Relaxed surfaces of Li3TaO4 (P2/c)

Miller indices refer to the conventional cell with roughly a = 6.0 Å, b = 6.0 Å, c = 12.7 Å, beta = 103.6°. A slab's termination, or an adsorbate's site, needn't be the most stable one. Unless it was free, the lattice is the bulk crystal's, which may come from another functional.

A (11-1) slab (54 Li, 72 O and 18 Ta atoms), relaxed in r2SCAN+rVV10:
144
Lattice="8.4427 0 0 2.1282 12.5558 0 0 0 27.2443" pbc="T T F"
O 9.561 10.763 7.372
Li 3.162 10.767 7.46
Li 7.397 10.85 7.506
O 5.291 10.95 7.566
O 3.029 8.878 7.845
O 7.525 8.919 7.91
Li 5.478 9.004 7.943
O 1.268 7.055 8.074
Ta 9.412 9.059 8.099
Li 7.121 7.019 8.19
O 5.155 7.089 8.22
O 3.169 5.1 8.433
Li 1.051 5.095 8.483
Ta 3.294 6.971 8.485
Li 5.22 4.848 8.585
O 7.356 5.099 8.719
O 5.246 2.891 8.751
Li 7.434 3.039 8.835
Li 3.212 3.145 8.84
O 1.067 3.026 9.063
O 3.328 0.949 9.249
Li 0.804 1.046 9.324
O 7.262 1.048 9.292
Ta 5.199 11.553 9.308
O 7.32 11.713 9.341
O 3.297 11.627 9.44
Li 9.614 11.626 9.374
Ta 5.386 1.18 9.485
O 9.514 9.446 9.9
Li 7.373 9.399 9.979
Li 3.153 9.52 10.012
O 5.32 9.639 10.014
O 3.205 7.349 10.297
Li 5.3 7.509 10.364
Li 9.581 7.333 10.507
O 7.412 7.361 10.463
Ta 7.248 5.371 10.565
O 0.939 5.342 10.739
O 5.376 5.355 10.748
Ta 1.233 3.389 10.885
Li 3.387 5.435 10.936
O 3.102 3.455 11.048
O 7.531 3.489 11.066
O 5.291 1.437 11.307
Li 5.1 3.456 11.3
Li 3.194 1.262 11.436
O 1.063 1.481 11.449
Li 7.423 1.464 11.374
O 5.351 11.792 11.5
Li 3.091 11.962 11.542
Li 7.441 11.786 11.674
O 9.504 11.881 11.798
Li 9.681 9.858 11.855
O 3.288 9.845 12.001
O 7.299 9.77 12.008
Ta 5.168 9.934 12.117
Li 3.052 7.823 12.322
O 9.427 7.887 12.407
O 5.419 7.954 12.355
Ta 7.545 7.856 12.524
Li 5.273 5.846 12.747
O 7.383 5.885 12.665
Li 1.041 5.68 12.805
O 3.192 5.829 12.867
O 1.068 3.632 13.022
Li 3.248 3.726 13.081
Li 7.413 3.716 13.126
Li 5.106 1.687 13.316
O 5.296 3.687 13.279
O 7.534 1.64 13.493
O 3.084 1.671 13.473
Ta 1.198 1.75 13.609
Ta 9.405 12.231 13.635
O 3.07 12.341 13.751
O 7.519 12.311 13.771
Li 5.497 12.294 13.929
O 5.308 10.294 13.965
Li 3.191 10.265 14.118
Li 7.356 10.256 14.163
O 9.535 10.35 14.222
O 7.411 8.152 14.377
Li 9.562 8.301 14.439
Li 5.331 8.135 14.497
O 3.22 8.096 14.579
Ta 3.058 6.126 14.72
O 1.177 6.094 14.837
O 5.185 6.028 14.889
Li 7.552 6.158 14.923
Ta 5.435 4.048 15.127
O 7.315 4.136 15.243
O 3.305 4.211 15.236
O 1.099 2.101 15.446
Li 0.922 4.124 15.389
Li 3.163 2.196 15.571
Li 7.512 2.019 15.703
O 5.252 2.19 15.744
Li 5.281 0.164 15.809
O 9.541 12.5 15.795
Li 5.503 10.526 15.944
Li 3.181 12.517 15.87
O 5.313 12.544 15.937
O 3.072 10.492 16.178
O 7.501 10.527 16.196
Li 7.216 8.546 16.309
Ta 9.37 10.592 16.359
O 5.228 8.626 16.496
O 9.664 8.639 16.505
Li 9.465 6.648 16.737
Ta 3.356 8.61 16.679
O 3.191 6.62 16.781
Li 5.304 6.472 16.88
O 7.399 6.632 16.947
O 5.284 4.342 17.23
Li 7.45 4.461 17.232
O 1.089 4.535 17.344
Li 3.231 4.583 17.266
Ta 3.09 0.245 17.76
O 7.307 2.354 17.804
Li 7.672 0.379 17.92
O 3.284 2.269 17.903
Li 0.99 2.355 17.87
Ta 5.404 2.428 17.936
O 1.213 0.378 17.952
O 5.148 0.477 17.995
O 9.536 10.955 18.181
Li 7.392 10.836 18.404
Li 3.169 10.942 18.409
O 3.248 8.882 18.525
O 5.358 11.091 18.493
Li 5.383 9.133 18.659
Ta 7.31 7.011 18.76
O 7.434 8.881 18.811
Li 9.552 8.887 18.761
O 5.448 6.892 19.025
Ta 1.191 4.922 19.145
Li 3.483 6.962 19.055
O 9.335 6.926 19.17
Li 5.125 4.977 19.301
O 3.078 5.062 19.335
O 7.574 5.104 19.4
O 5.312 3.031 19.678
Li 3.206 3.132 19.738
Li 7.441 3.214 19.784
O 1.043 3.219 19.872

A (100) slab (36 Li, 48 O and 12 Ta atoms), relaxed in r2SCAN+rVV10 with the first 36 atoms held:
96
Lattice="5.9583 0 0 0 12.7287 0 0 0 26.5309" pbc="T T F"
Li 0.746 6.345 11.383
Li 5.212 12.709 11.383
Ta 3.713 6.28 11.518
Ta 2.246 12.644 11.518
O 3.807 4.304 11.694
O 2.152 10.668 11.694
O 0.687 4.162 11.759
O 5.271 10.527 11.759
Li 3.716 2.315 12.256
Li 2.242 8.679 12.256
Li 0.747 2.277 12.531
Li 5.211 8.642 12.531
O 3.661 0.155 12.732
O 0.823 0.252 12.712
O 2.298 6.519 12.732
O 5.136 6.616 12.712
Li 1.997 4.581 13.265
Li 5.316 4.581 13.265
Li 0.642 10.946 13.265
Li 3.962 10.946 13.265
O 5.136 2.546 13.819
O 2.298 2.644 13.799
O 0.823 8.91 13.819
O 3.661 9.008 13.799
Li 5.211 0.521 14
Li 0.747 6.885 14
Li 2.242 0.483 14.275
Li 3.716 6.848 14.275
O 3.807 4.859 14.836
O 0.687 5 14.772
O 2.152 11.223 14.836
O 5.271 11.365 14.772
Ta 3.713 2.883 15.013
Ta 2.246 9.247 15.013
Li 0.746 2.818 15.148
Li 5.212 9.182 15.148
Li 0.656 2.242 7.563
Li 5.302 8.606 7.563
O 2.17 1.15 8.008
O 3.789 7.514 8.008
O 5.144 1.101 8.09
O 0.815 7.465 8.09
Li 3.752 5.501 8.629
Li 2.206 11.865 8.629
Li 0.78 5.628 8.728
Li 5.179 11.993 8.728
O 0.666 3.66 8.947
O 5.292 10.025 8.947
Ta 3.624 1.563 9.072
O 3.766 3.507 9.054
Ta 2.335 7.928 9.072
O 2.192 9.872 9.054
Li 0.682 1.305 9.546
Li 5.276 7.669 9.546
O 2.334 6.037 9.902
O 3.625 12.401 9.902
O 5.159 5.801 9.988
O 0.799 12.165 9.988
Ta 5.412 3.82 10.368
Li 2.252 3.861 10.363
Ta 0.546 10.185 10.368
Li 3.706 10.225 10.363
O 5.113 1.941 10.747
O 0.845 8.305 10.747
O 2.286 1.751 10.765
O 3.672 8.115 10.765
O 0.845 0.857 15.784
O 3.672 1.047 15.766
O 5.113 7.222 15.784
O 2.286 7.412 15.766
Li 2.252 5.3 16.168
Ta 5.412 5.343 16.163
Ta 0.546 11.707 16.163
Li 3.706 11.665 16.168
O 5.159 3.362 16.543
O 0.799 9.726 16.543
O 2.334 3.126 16.629
O 3.624 9.49 16.629
Li 5.276 1.494 16.986
Li 0.682 7.858 16.986
Ta 2.335 1.235 17.459
O 3.766 5.655 17.477
Ta 3.623 7.599 17.459
O 2.193 12.02 17.477
O 0.666 5.502 17.585
O 5.292 11.867 17.585
Li 0.78 3.534 17.802
Li 5.179 9.898 17.802
Li 3.752 3.662 17.902
Li 2.206 10.026 17.902
O 0.815 1.697 18.442
O 5.143 8.061 18.442
O 3.789 1.648 18.523
O 2.169 8.012 18.523
Li 5.303 0.556 18.967
Li 0.655 6.921 18.967

A (001) slab (18 Li, 24 O and 6 Ta atoms), relaxed in r2SCAN+rVV10:
48
Lattice="5.9583 0 0 0 5.9814 0 0 0 25.4158" pbc="T T F"
O 3.495 5.526 7.084
O 0.82 1.982 7.188
Li 5.222 0.636 7.279
Li 5.342 3.33 7.436
Li 2.444 3.91 7.431
Ta 2.345 0.931 7.629
O 3.651 2.274 7.587
O 0.843 5.255 7.662
O 2.17 0.701 9.518
O 5.277 3.745 9.527
Li 0.615 2.17 9.649
Li 3.966 2.278 9.595
Ta 0.527 5.166 9.553
O 5.267 0.627 9.662
O 2.183 3.85 9.712
Li 3.703 5.257 9.753
Li 2.208 0.725 11.624
O 3.661 2.306 11.628
O 0.845 5.135 11.561
Li 5.214 0.951 11.667
O 0.82 2.288 11.712
Ta 2.235 3.54 11.67
Li 5.218 3.643 11.799
O 3.66 5.13 11.78
O 2.299 3.829 13.636
Li 0.741 5.316 13.617
O 5.138 0.689 13.704
Li 0.745 2.026 13.749
Ta 3.723 5.419 13.746
O 2.297 0.671 13.788
Li 3.75 2.253 13.792
O 5.113 3.824 13.854
Li 2.255 3.702 15.663
O 3.775 5.109 15.704
Li 1.992 0.699 15.821
Li 5.343 0.807 15.767
O 0.691 2.35 15.754
O 3.789 2.276 15.898
Ta 5.431 3.793 15.863
O 0.681 5.213 15.889
O 2.307 0.704 17.829
Ta 3.614 2.046 17.787
O 5.116 3.704 17.754
Li 3.515 5.049 17.984
Li 0.616 5.629 17.979
Li 0.736 2.341 18.137
O 5.138 0.995 18.228
O 2.463 3.433 18.332

A (110) slab (54 Li, 72 O and 18 Ta atoms), relaxed in r2SCAN+rVV10:
144
Lattice="8.4427 0 0 -2.1094 12.5527 0 0 0 27.3775" pbc="T T F"
O 7.97 1.561 7.124
O 2.927 1.973 7.216
Li 4.777 2.057 7.254
Ta 1.133 2.147 7.772
Li 3.209 4.015 7.819
Li 7.416 4.197 7.933
O 5.278 3.76 7.988
O 0.965 3.97 7.969
O 7.323 6.08 8.139
Li 1.007 5.856 8.311
Li 5.242 6.004 8.285
O 3.137 5.903 8.46
O 5.409 7.954 8.637
O 0.909 7.944 8.683
Li 2.944 7.872 8.695
O -1.269 9.776 8.845
Ta -0.964 7.79 8.879
Li 7.356 1.023 9.03
Li 1.295 9.841 8.968
O 3.276 9.782 9.004
O 5.272 11.72 9.185
Ta 5.148 9.853 9.262
Li -1.111 11.76 9.288
O 1.046 11.766 9.429
Li 3.132 11.826 9.358
O 1.086 1.442 9.505
Li 3.165 1.36 9.638
O 5.288 1.44 9.71
Ta 5.433 3.432 9.832
O 3.287 3.516 10.021
O 7.291 3.543 9.995
Li 0.829 3.465 10.219
Ta 3.02 5.458 10.279
O 5.149 5.341 10.388
O 1.144 5.445 10.453
Li -0.904 5.436 10.63
O -1.05 7.474 10.704
Li 5.315 7.357 10.85
Li 1.065 7.562 10.828
O 3.194 7.373 10.87
O 5.273 9.556 11.081
Li 3.126 9.505 11.162
Li -1.113 9.493 11.274
O 1.051 9.574 11.254
Ta 0.904 11.566 11.279
Li 0.79 1.056 11.432
O -0.98 11.577 11.414
O 3.049 11.621 11.404
Li 5.46 11.529 11.62
O 3.298 0.918 11.709
O 7.299 0.949 11.795
Ta 5.435 0.977 11.859
O 5.277 2.952 11.915
Li 3.177 2.972 12.028
Li 7.444 3.038 12.003
O 1.046 2.952 12.157
Li 5.259 4.966 12.428
O 3.166 5.216 12.399
Li 1.009 5.206 12.456
O 7.373 5.113 12.568
Li 7.228 7.155 12.784
O 1.187 7.242 12.877
O 5.197 7.197 12.869
Ta 3.321 7.114 12.967
Li 5.45 9.19 13.097
O -0.95 9.122 13.226
O 3.049 9.076 13.172
Ta 0.931 9.162 13.369
O 1.072 11.13 13.371
Li 3.18 11.122 13.502
Li -1.115 11.295 13.501
O 5.278 0.727 13.72
O 5.293 11.119 13.657
Li 3.243 0.551 13.877
Li 7.391 0.724 13.876
O 1.056 0.716 14.006
Ta 1.198 2.684 14.009
O 3.078 2.724 14.151
O 7.522 2.77 14.206
Li 5.121 2.656 14.281
Ta 7.25 4.732 14.411
O 0.942 4.604 14.5
O 5.373 4.649 14.509
Li 3.343 4.691 14.594
O 3.198 6.733 14.81
Li 1.119 6.64 14.921
Li 5.312 6.88 14.95
O -1.038 6.63 14.979
O 1.082 8.894 15.221
Li -1.048 8.874 15.35
Li 3.127 8.808 15.375
O 5.294 8.894 15.462
Ta 5.136 10.869 15.519
O 3.271 10.897 15.582
O -1.17 10.928 15.669
Li 5.111 0.317 15.757
Li 1.338 10.79 15.946
O 7.522 0.225 15.973
O 3.108 0.269 15.963
Ta 1.224 0.28 16.099
O 1.077 2.272 16.124
Li 3.241 2.353 16.104
Li 7.445 2.341 16.216
O 5.298 2.29 16.296
Li 1.063 4.284 16.55
Li 5.256 4.489 16.528
O 7.377 4.473 16.508
O 3.178 4.372 16.673
Li 3.033 6.41 16.747
O 0.984 6.401 16.925
O 5.422 6.505 16.99
Ta -0.892 6.388 17.099
Li 1.299 8.381 17.158
O -1.159 8.33 17.356
O 3.28 8.303 17.382
Ta 5.138 8.414 17.545
O 5.283 10.406 17.667
Li -1.037 10.486 17.74
O 1.082 0.08 17.948
O 1.042 10.404 17.872
Li 7.439 0.02 18.019
Li 3.239 0.086 18.09
Ta 5.423 1.993 18.116
O 5.299 0.126 18.192
Li 3.215 10.823 18.347
Li 0.833 2.005 18.409
O 7.295 2.064 18.374
O 3.397 2.07 18.533
Ta 3.092 4.056 18.498
O 1.219 3.902 18.695
O 5.162 3.892 18.741
Li 7.627 3.974 18.682
O 7.434 5.943 18.918
Li 5.329 5.842 19.093
Li 1.121 5.99 19.066
O 3.248 5.766 19.238
Li 3.155 7.649 19.444
O 1.163 7.876 19.409
O 5.293 8.086 19.39
Li -1.081 7.831 19.559
Ta 0.995 9.699 19.605
Li 5.794 9.789 20.124
O -0.799 9.873 20.161
O 2.601 10.285 20.253

A (100) slab (54 Li, 72 O and 18 Ta atoms), relaxed in r2SCAN+rVV10 with the first 64 atoms held:
144
Lattice="5.9583 0 0 0 12.7287 0 0 0 32.3464" pbc="T T F"
Li 0.747 2.277 12.531
Li 5.211 8.642 12.531
O 3.661 0.155 12.732
O 0.823 0.252 12.712
O 2.298 6.519 12.732
O 5.136 6.616 12.712
Li 1.997 4.581 13.265
Li 5.316 4.581 13.265
Li 0.642 10.946 13.265
Li 3.962 10.946 13.265
O 5.136 2.546 13.819
O 2.298 2.644 13.799
O 0.823 8.91 13.819
O 3.661 9.008 13.799
Li 5.211 0.521 14
Li 0.747 6.885 14
Li 2.242 0.483 14.275
Li 3.716 6.848 14.275
O 3.807 4.859 14.836
O 0.687 5 14.772
O 2.152 11.223 14.836
O 5.271 11.365 14.772
Ta 3.713 2.883 15.013
Ta 2.246 9.247 15.013
Li 0.746 2.818 15.148
Li 5.212 9.182 15.148
O 0.836 0.843 15.792
O 3.651 1.043 15.76
O 5.122 7.208 15.792
O 2.308 7.407 15.76
Li 2.266 5.281 16.173
Ta 5.425 5.281 16.173
Ta 0.534 11.645 16.173
Li 3.692 11.645 16.173
O 2.308 3.154 16.586
O 5.122 3.354 16.554
O 3.651 9.519 16.586
O 0.836 9.718 16.554
Li 5.212 1.38 17.198
Li 0.746 7.744 17.198
Ta 2.246 1.314 17.333
Ta 3.713 7.679 17.333
O 3.807 5.703 17.51
O 2.152 12.067 17.51
O 0.687 5.561 17.575
O 5.271 11.926 17.575
Li 3.716 3.714 18.072
Li 2.242 10.079 18.072
Li 0.747 3.676 18.347
Li 5.211 10.041 18.347
O 3.661 1.554 18.547
O 0.823 1.651 18.527
O 2.298 7.918 18.547
O 5.136 8.016 18.527
Li 1.997 5.98 19.081
Li 5.316 5.98 19.081
Li 0.642 12.345 19.081
Li 3.962 12.345 19.081
O 5.136 3.945 19.634
O 2.298 4.043 19.615
O 0.823 10.31 19.634
O 3.661 10.407 19.615
Li 5.211 1.92 19.815
Li 0.747 8.285 19.815
Li 0.656 2.244 7.569
Li 5.303 8.609 7.569
O 2.168 1.151 8.011
O 3.79 7.516 8.011
O 5.143 1.104 8.091
O 0.815 7.468 8.091
Li 3.751 5.505 8.629
Li 2.207 11.87 8.629
Li 0.776 5.632 8.733
Li 5.182 11.996 8.733
O 0.663 3.662 8.951
O 5.295 10.027 8.951
Ta 3.624 1.568 9.072
O 3.762 3.511 9.051
Ta 2.335 7.932 9.072
O 2.197 9.876 9.051
Li 0.68 1.306 9.553
Li 5.278 7.67 9.553
O 2.332 6.04 9.906
O 3.627 12.404 9.906
O 5.156 5.801 9.989
O 0.802 12.165 9.989
Ta 5.405 3.825 10.368
Li 2.247 3.861 10.362
Ta 0.553 10.189 10.368
Li 3.712 10.225 10.362
O 5.103 1.944 10.747
O 0.855 8.309 10.747
O 2.288 1.756 10.766
O 3.67 8.12 10.766
Li 0.763 6.342 11.411
Li 5.196 12.707 11.411
Ta 3.702 6.284 11.516
Ta 2.257 12.648 11.516
O 3.793 4.313 11.694
O 2.165 10.677 11.694
O 0.678 4.153 11.763
O 5.28 10.518 11.763
Li 3.702 2.314 12.249
Li 2.256 8.678 12.249
Li 2.256 1.883 20.097
Li 3.702 8.248 20.097
O 5.28 0.044 20.584
O 0.678 6.409 20.584
O 3.793 6.249 20.652
O 2.165 12.613 20.652
Ta 3.702 4.278 20.83
Ta 2.257 10.642 20.83
Li 0.763 4.219 20.936
Li 5.196 10.584 20.936
O 0.855 2.253 21.6
O 3.67 2.441 21.581
O 5.103 8.617 21.6
O 2.288 8.806 21.581
Li 3.712 0.335 21.984
Ta 0.553 0.372 21.978
Li 2.247 6.7 21.984
Ta 5.405 6.737 21.978
O 2.332 4.522 22.441
O 5.156 4.761 22.358
O 3.627 10.886 22.441
O 0.802 11.125 22.358
Li 5.278 2.891 22.794
Li 0.68 9.256 22.794
O 2.197 0.686 23.296
Ta 2.335 2.629 23.275
O 3.762 7.051 23.296
Ta 3.623 8.994 23.275
O 5.295 0.535 23.396
O 0.663 6.899 23.396
Li 0.776 4.93 23.613
Li 5.182 11.294 23.613
Li 3.751 5.057 23.718
Li 2.207 11.421 23.718
O 3.791 3.046 24.335
O 0.815 3.093 24.256
O 2.168 9.41 24.335
O 5.143 9.458 24.256
Li 5.304 1.953 24.778
Li 0.655 8.317 24.778
